Relaxed point defects in Ba5Ge2N6 (C2/c)

Each is one defect in a periodic cell, named by the atoms that it adds and removes. Nearby atoms may have rearranged, and its site needn't be the most stable one. Unless it was free, the lattice is the bulk crystal's, which may come from another functional.

Nb in place of one Ge atom (Ba30Ge11N36Nb, charge +1), loosely relaxed in r2SCAN:
78
Lattice="10.6468 0 -0.0289 5.3234 10.5339 -0.0144 -2.3608 0 14.0886" pbc="T T T"
Ba 4.742 1.896 0.059
Ba 10.038 5.401 0.052
Ba 4.727 8.894 0.057
N 8.285 0.634 0.82
N 2.93 4.129 0.83
N 8.238 7.629 0.787
Ge 8.073 2.6 1.033
Ge 13.401 6.101 1.007
Ge 8.067 9.592 1.001
N 9.68 3.221 1.739
N 4.367 6.711 1.728
N 9.687 10.216 1.674
N 6.548 3.102 2.037
N 11.884 6.606 2.019
N 6.553 10.099 2.026
Ba 11.789 4.07 2.921
Ba 6.473 0.54 2.955
Ba 6.487 7.557 2.962
Ba 9.984 0.802 3.36
Ba 4.697 4.355 3.407
Ba 10.052 7.828 3.474
Ba 3.008 0.489 3.932
Ba 8.257 4.081 3.994
Ba 13.627 7.563 3.99
N 8.22 6.633 4.948
N 13.543 10.139 4.927
N 2.89 3.052 4.959
N 10.411 10.194 5.213
N 10.37 3.141 5.294
N 5.089 6.671 5.251
Ge 12.023 9.597 5.922
Ge 6.711 6.098 5.954
Nb 1.392 2.517 6.092
N 6.614 4.114 6.219
N 11.895 7.639 6.177
N 1.39 0.5 6.272
Ba 4.803 1.876 6.928
Ba 9.989 5.46 6.94
Ba 4.709 8.932 6.927
Ba 8.699 1.649 7.122
Ba 3.612 5.193 7.145
Ba 8.856 8.69 7.103
N 7.039 6.431 7.823
N 12.321 9.949 7.801
N 1.779 2.964 7.993
Ge 6.904 4.47 8.094
Ge 12.212 7.969 8.052
Ge 1.609 0.866 8.187
N 3.24 0.357 8.848
N 8.511 3.872 8.812
N 3.194 7.397 8.781
N 0.06 0.391 9.094
N 5.382 3.954 9.09
N 10.708 7.427 9.062
Ba 5.335 6.53 10.015
Ba 10.657 9.975 10.047
Ba -0.053 2.944 10.077
Ba 3.567 2.701 10.556
Ba 8.906 6.216 10.588
Ba 3.591 9.706 10.607
Ba 1.807 6.442 11.044
Ba 7.099 2.997 11.085
Ba 7.139 9.993 11.124
N 7.066 0.426 12.01
N 1.714 3.898 12.024
N 7.052 7.441 12.005
N 9.234 3.821 12.326
N 3.914 7.314 12.3
N 3.942 0.293 12.352
Ge 5.551 0.926 13.029
Ge 0.209 4.426 13.036
Ge 5.522 7.928 13.004
N 10.699 6.396 13.218
N 5.323 9.898 13.222
N 5.366 2.893 13.255
Ba 3.555 5.132 13.948
Ba 8.881 1.615 13.955
Ba 8.892 8.625 13.981
